Relaxed structures: P63/mmc Ta2GaC(0001) on Fm-3m Xe(100)

16 cells of Ta2GaC(0001) on 7 of Xe(100), with [11-20] along [001]; the film is strained by −0.1% and −1.2% in the plane and +0.7% along its normal. The learned potential PET-MAD placed the film on the substrate, for up to three pairs of terminations. DFT then relaxed up to 6 Å on each side of the interface, with the rest of the substrate held and the rest of the film rigid, and the same atoms of each slab alone.

The interface (32 C, 32 Ga, 64 Ta and 42 Xe atoms), relaxed in r2SCAN+rVV10:
170
Lattice="4.3282 4.3282 0 -17.3126 12.9845 0 0 0 44.8" pbc="T T F"
Xe -2.187 2.17 6.81
Xe 2.141 2.17 6.81
Xe -6.515 6.498 6.81
Xe -2.187 6.498 6.81
Xe -10.844 10.826 6.81
Xe -6.515 10.826 6.81
Xe -10.844 15.155 6.81
Xe -4.339 4.323 9.968
Xe -0.011 4.323 9.968
Xe 4.317 4.323 9.968
Xe -8.668 8.651 9.968
Xe -4.339 8.651 9.968
Xe -12.996 12.979 9.968
Xe -8.668 12.979 9.968
Xe -2.164 2.164 13.088
Xe 2.164 2.164 13.088
Xe -6.492 6.492 13.088
Xe -2.164 6.492 13.088
Xe -10.82 10.82 13.088
Xe -6.492 10.82 13.088
Xe -10.82 15.149 13.088
Xe 0 0 16.148
Xe -4.328 4.328 16.148
Xe 0 4.328 16.148
Xe -8.656 8.656 16.148
Xe -4.328 8.656 16.148
Xe -12.985 12.985 16.148
Xe -8.656 12.985 16.148
Xe -2.13 2.159 19.332
Xe -6.492 6.503 19.282
Xe -2.133 6.48 19.295
Xe -10.832 10.83 19.293
Xe -6.499 10.835 19.298
Xe -15.134 15.158 19.324
Xe -10.798 15.18 19.307
Xe -4.282 4.344 22.394
Xe -4.295 8.66 22.418
Xe -8.653 12.991 22.437
Xe 0.068 4.321 22.509
Xe -8.656 8.72 22.461
Xe -17.284 12.972 22.492
Xe -12.946 12.986 22.5
Ta -1.628 1.953 26.545
Ta 0.536 4.116 26.531
Ta -2.438 4.928 26.545
Ta -5.416 5.74 26.545
Ta -8.389 6.548 26.547
Ta -0.273 7.091 26.544
Ta -3.25 7.902 26.543
Ta -6.223 8.715 26.546
Ta -9.202 9.526 26.538
Ta -12.176 10.334 26.544
Ta -7.035 11.689 26.546
Ta -10.009 12.502 26.542
Ta -12.989 13.313 26.532
Ta -15.962 14.123 26.541
Ta -10.823 15.476 26.546
Ta -13.797 16.291 26.54
C -0.367 0.694 27.729
C 1.796 2.858 27.722
C -1.179 3.668 27.728
C -4.155 4.48 27.73
C 0.984 5.831 27.727
C -1.991 6.644 27.729
C -4.967 7.455 27.732
C -7.942 8.267 27.728
C -10.917 9.079 27.731
C -2.802 9.619 27.732
C -5.779 10.431 27.733
C -8.754 11.241 27.729
C -11.729 12.054 27.723
C -14.704 12.866 27.728
C -9.565 14.218 27.731
C -12.541 15.029 27.726
Ta 0.081 2.411 28.985
Ta -2.897 3.221 28.988
Ta 2.243 4.572 28.984
Ta -0.73 5.383 28.985
Ta -3.708 6.196 28.988
Ta -6.683 7.008 28.989
Ta -9.658 7.821 28.988
Ta -1.543 8.36 28.987
Ta -4.519 9.171 28.988
Ta -7.496 9.983 28.987
Ta -10.47 10.795 28.986
Ta -13.445 11.609 28.986
Ta -16.423 12.419 28.987
Ta -8.307 12.96 28.988
Ta -11.284 13.77 28.985
Ta -14.256 14.582 28.983
Ga -1.64 1.964 31.16
Ga 0.524 4.128 31.16
Ga -2.452 4.94 31.16
Ga -5.427 5.751 31.16
Ga -8.403 6.563 31.16
Ga -0.288 7.104 31.16
Ga -3.263 7.916 31.16
Ga -6.239 8.727 31.16
Ga -9.214 9.539 31.16
Ga -12.19 10.35 31.16
Ga -7.05 11.703 31.16
Ga -10.026 12.514 31.16
Ga -13.002 13.326 31.16
Ga -15.977 14.137 31.16
Ga -10.838 15.49 31.16
Ga -13.813 16.301 31.16
Ta 0.08 2.414 33.321
Ta -2.896 3.225 33.321
Ta 2.244 4.578 33.321
Ta -0.732 5.389 33.321
Ta -3.708 6.201 33.321
Ta -6.683 7.012 33.321
Ta -9.659 7.824 33.321
Ta -1.544 8.365 33.321
Ta -4.519 9.176 33.321
Ta -7.495 9.988 33.321
Ta -10.47 10.799 33.321
Ta -13.446 11.611 33.321
Ta -16.422 12.422 33.321
Ta -8.306 12.963 33.321
Ta -11.282 13.775 33.321
Ta -14.258 14.587 33.321
C -0.367 0.698 34.589
C 1.797 2.862 34.589
C -1.179 3.673 34.589
C -4.154 4.485 34.589
C 0.985 5.837 34.589
C -1.99 6.649 34.589
C -4.966 7.46 34.589
C -7.942 8.272 34.589
C -10.917 9.084 34.589
C -2.802 9.625 34.589
C -5.777 10.436 34.589
C -8.753 11.248 34.589
C -11.729 12.059 34.589
C -14.704 12.871 34.589
C -9.565 14.223 34.589
C -12.54 15.035 34.589
Ta -1.627 1.959 35.836
Ta 0.537 4.124 35.836
Ta -2.439 4.935 35.836
Ta -5.414 5.747 35.836
Ta -8.39 6.558 35.836
Ta -0.275 7.099 35.836
Ta -3.25 7.911 35.836
Ta -6.226 8.722 35.836
Ta -9.201 9.534 35.836
Ta -12.177 10.345 35.836
Ta -7.037 11.698 35.836
Ta -10.013 12.509 35.836
Ta -12.989 13.321 35.836
Ta -15.964 14.133 35.836
Ta -10.824 15.485 35.836
Ta -13.8 16.297 35.836
Ga 0.091 2.408 37.974
Ga -2.885 3.22 37.974
Ga 2.255 4.572 37.974
Ga -0.721 5.384 37.974
Ga -3.696 6.195 37.974
Ga -6.672 7.007 37.974
Ga -9.647 7.818 37.974
Ga -1.532 8.359 37.974
Ga -4.508 9.171 37.974
Ga -7.483 9.982 37.974
Ga -10.459 10.794 37.974
Ga -13.435 11.605 37.974
Ga -16.41 12.417 37.974
Ga -8.295 12.958 37.974
Ga -11.27 13.77 37.974
Ga -14.246 14.581 37.974

The strained slab of P63/mmc Ta2GaC(0001) alone (32 C, 32 Ga and 64 Ta atoms), relaxed in r2SCAN+rVV10:
128
Lattice="4.3282 4.3282 0 -17.3126 12.9845 0 0 0 25.6" pbc="T T F"
Ta -1.624 1.95 7.117
Ta 0.54 4.114 7.117
Ta -2.436 4.925 7.117
Ta -5.411 5.737 7.117
Ta -8.387 6.548 7.117
Ta -0.272 7.089 7.117
Ta -3.247 7.901 7.117
Ta -6.223 8.712 7.117
Ta -9.199 9.524 7.117
Ta -12.174 10.335 7.117
Ta -7.034 11.688 7.117
Ta -10.01 12.499 7.117
Ta -12.986 13.311 7.117
Ta -15.961 14.122 7.117
Ta -10.822 15.475 7.117
Ta -13.797 16.287 7.117
C -0.366 0.691 8.3
C 1.798 2.855 8.3
C -1.177 3.666 8.3
C -4.153 4.478 8.3
C 0.987 5.83 8.3
C -1.989 6.642 8.3
C -4.965 7.453 8.3
C -7.94 8.265 8.3
C -10.916 9.077 8.3
C -2.8 9.618 8.3
C -5.776 10.429 8.3
C -8.752 11.241 8.3
C -11.727 12.052 8.301
C -14.703 12.864 8.3
C -9.563 14.216 8.3
C -12.539 15.028 8.3
Ta 0.081 2.407 9.558
Ta -2.894 3.219 9.558
Ta 2.246 4.572 9.558
Ta -0.73 5.383 9.558
Ta -3.706 6.195 9.558
Ta -6.681 7.006 9.558
Ta -9.657 7.818 9.558
Ta -1.542 8.359 9.558
Ta -4.517 9.17 9.558
Ta -7.493 9.982 9.558
Ta -10.468 10.793 9.558
Ta -13.444 11.605 9.558
Ta -16.42 12.416 9.558
Ta -8.304 12.957 9.558
Ta -11.28 13.769 9.558
Ta -14.256 14.58 9.558
Ga -1.638 1.962 11.732
Ga 0.526 4.126 11.732
Ga -2.45 4.937 11.732
Ga -5.426 5.749 11.732
Ga -8.401 6.561 11.732
Ga -0.286 7.101 11.732
Ga -3.261 7.913 11.732
Ga -6.237 8.725 11.732
Ga -9.213 9.536 11.732
Ga -12.188 10.348 11.732
Ga -7.049 11.7 11.732
Ga -10.024 12.512 11.732
Ga -13 13.323 11.732
Ga -15.975 14.135 11.732
Ga -10.836 15.487 11.732
Ga -13.811 16.299 11.732
Ta 0.081 2.411 13.893
Ta -2.894 3.223 13.893
Ta 2.245 4.575 13.893
Ta -0.73 5.387 13.893
Ta -3.706 6.198 13.893
Ta -6.682 7.01 13.893
Ta -9.657 7.821 13.893
Ta -1.542 8.362 13.893
Ta -4.517 9.174 13.893
Ta -7.493 9.985 13.893
Ta -10.469 10.797 13.893
Ta -13.444 11.608 13.893
Ta -16.42 12.42 13.893
Ta -8.305 12.961 13.893
Ta -11.28 13.772 13.893
Ta -14.256 14.584 13.893
C -0.365 0.695 15.161
C 1.799 2.859 15.161
C -1.177 3.671 15.161
C -4.153 4.482 15.161
C 0.987 5.835 15.161
C -1.989 6.646 15.161
C -4.964 7.458 15.161
C -7.94 8.27 15.161
C -10.915 9.081 15.161
C -2.8 9.622 15.161
C -5.776 10.434 15.161
C -8.751 11.245 15.161
C -11.727 12.057 15.161
C -14.703 12.868 15.161
C -9.563 14.221 15.161
C -12.538 15.032 15.161
Ta -1.625 1.957 16.408
Ta 0.539 4.121 16.408
Ta -2.437 4.933 16.408
Ta -5.412 5.744 16.408
Ta -8.388 6.556 16.408
Ta -0.273 7.097 16.408
Ta -3.248 7.908 16.408
Ta -6.224 8.72 16.408
Ta -9.2 9.531 16.408
Ta -12.175 10.343 16.408
Ta -7.035 11.695 16.408
Ta -10.011 12.507 16.408
Ta -12.987 13.318 16.408
Ta -15.962 14.13 16.408
Ta -10.823 15.482 16.408
Ta -13.798 16.294 16.408
Ga 0.093 2.406 18.546
Ga -2.883 3.217 18.546
Ga 2.257 4.57 18.546
Ga -0.719 5.381 18.546
Ga -3.694 6.193 18.546
Ga -6.67 7.004 18.546
Ga -9.646 7.816 18.546
Ga -1.53 8.357 18.546
Ga -4.506 9.168 18.546
Ga -7.482 9.98 18.546
Ga -10.457 10.791 18.546
Ga -13.433 11.603 18.546
Ga -16.408 12.415 18.546
Ga -8.293 12.956 18.546
Ga -11.269 13.767 18.546
Ga -14.244 14.579 18.546

The strained slab of P63/mmc Ta2GaC(0001) alone (32 C, 32 Ga and 64 Ta atoms), relaxed in r2SCAN+rVV10:
128
Lattice="4.3282 4.3282 0 -17.3126 12.9845 0 0 0 25.6" pbc="T T F"
Ga -1.881 1.847 7.021
Ga 0.283 4.011 7.021
Ga -2.693 4.823 7.021
Ga -5.668 5.634 7.021
Ga -0.529 6.987 7.021
Ga -3.504 7.798 7.021
Ga -6.48 8.61 7.021
Ga -9.455 9.422 7.021
Ga -12.431 10.233 7.021
Ga -4.316 10.774 7.021
Ga -7.291 11.586 7.021
Ga -10.267 12.397 7.021
Ga -13.243 13.209 7.021
Ga -16.218 14.02 7.021
Ga -11.078 15.373 7.021
Ga -14.054 16.184 7.021
Ta -0.167 2.291 9.231
Ta -3.142 3.103 9.231
Ta 1.997 4.455 9.231
Ta -0.978 5.267 9.231
Ta -3.954 6.078 9.231
Ta -6.929 6.89 9.231
Ta -9.905 7.701 9.231
Ta -1.79 8.242 9.231
Ta -4.765 9.054 9.231
Ta -7.741 9.866 9.231
Ta -10.716 10.677 9.231
Ta -13.692 11.489 9.231
Ta -8.552 12.841 9.231
Ta -11.528 13.653 9.231
Ta -14.504 14.464 9.231
Ta -12.34 16.628 9.231
C -0.615 0.576 10.469
C 1.55 2.74 10.469
C -1.426 3.551 10.469
C -4.402 4.363 10.469
C 0.738 5.716 10.469
C -2.238 6.527 10.469
C -5.213 7.339 10.469
C -8.189 8.15 10.469
C -11.164 8.962 10.469
C -3.049 9.503 10.469
C -6.025 10.314 10.469
C -9 11.126 10.469
C -11.976 11.937 10.469
C -14.952 12.749 10.469
C -9.812 14.101 10.469
C -12.788 14.913 10.469
Ta -1.873 1.836 11.717
Ta 0.291 4 11.717
Ta -2.685 4.811 11.717
Ta -5.661 5.623 11.717
Ta -0.521 6.975 11.717
Ta -3.497 7.787 11.717
Ta -6.472 8.598 11.717
Ta -9.448 9.41 11.717
Ta -12.423 10.222 11.717
Ta -4.308 10.762 11.717
Ta -7.284 11.574 11.717
Ta -10.259 12.386 11.717
Ta -13.235 13.197 11.717
Ta -16.211 14.009 11.717
Ta -11.071 15.361 11.717
Ta -14.046 16.173 11.717
Ga -0.156 2.281 13.87
Ga -3.132 3.093 13.87
Ga 2.008 4.445 13.87
Ga -0.968 5.257 13.87
Ga -3.943 6.069 13.87
Ga -6.919 6.88 13.87
Ga -9.894 7.692 13.87
Ga -1.779 8.233 13.87
Ga -4.755 9.044 13.87
Ga -7.73 9.856 13.87
Ga -10.706 10.667 13.87
Ga -13.681 11.479 13.87
Ga -8.542 12.831 13.87
Ga -11.517 13.643 13.87
Ga -14.493 14.454 13.87
Ga -12.329 16.618 13.87
Ta -1.876 1.838 16.011
Ta 0.289 4.002 16.011
Ta -2.687 4.814 16.011
Ta -5.663 5.625 16.011
Ta -0.523 6.978 16.011
Ta -3.499 7.789 16.011
Ta -6.474 8.601 16.011
Ta -9.45 9.412 16.011
Ta -12.425 10.224 16.011
Ta -4.31 10.765 16.011
Ta -7.286 11.577 16.011
Ta -10.261 12.388 16.011
Ta -13.237 13.2 16.011
Ta -16.213 14.011 16.011
Ta -11.073 15.364 16.011
Ta -14.048 16.175 16.011
C -0.613 0.576 17.267
C 1.552 2.74 17.267
C -1.424 3.552 17.267
C -4.4 4.363 17.267
C 0.74 5.716 17.267
C -2.236 6.527 17.267
C -5.211 7.339 17.267
C -8.187 8.15 17.267
C -11.162 8.962 17.267
C -3.047 9.503 17.267
C -6.023 10.314 17.267
C -8.998 11.126 17.267
C -11.974 11.938 17.267
C -14.95 12.749 17.267
C -9.81 14.102 17.267
C -12.786 14.913 17.267
Ta -0.163 2.291 18.545
Ta -3.138 3.103 18.545
Ta 2.001 4.455 18.545
Ta -0.974 5.266 18.545
Ta -3.95 6.078 18.545
Ta -6.926 6.89 18.545
Ta -9.901 7.701 18.545
Ta -1.786 8.242 18.545
Ta -4.762 9.054 18.545
Ta -7.737 9.865 18.545
Ta -10.713 10.677 18.545
Ta -13.688 11.488 18.545
Ta -8.549 12.841 18.545
Ta -11.524 13.652 18.545
Ta -14.5 14.464 18.545
Ta -12.336 16.628 18.545
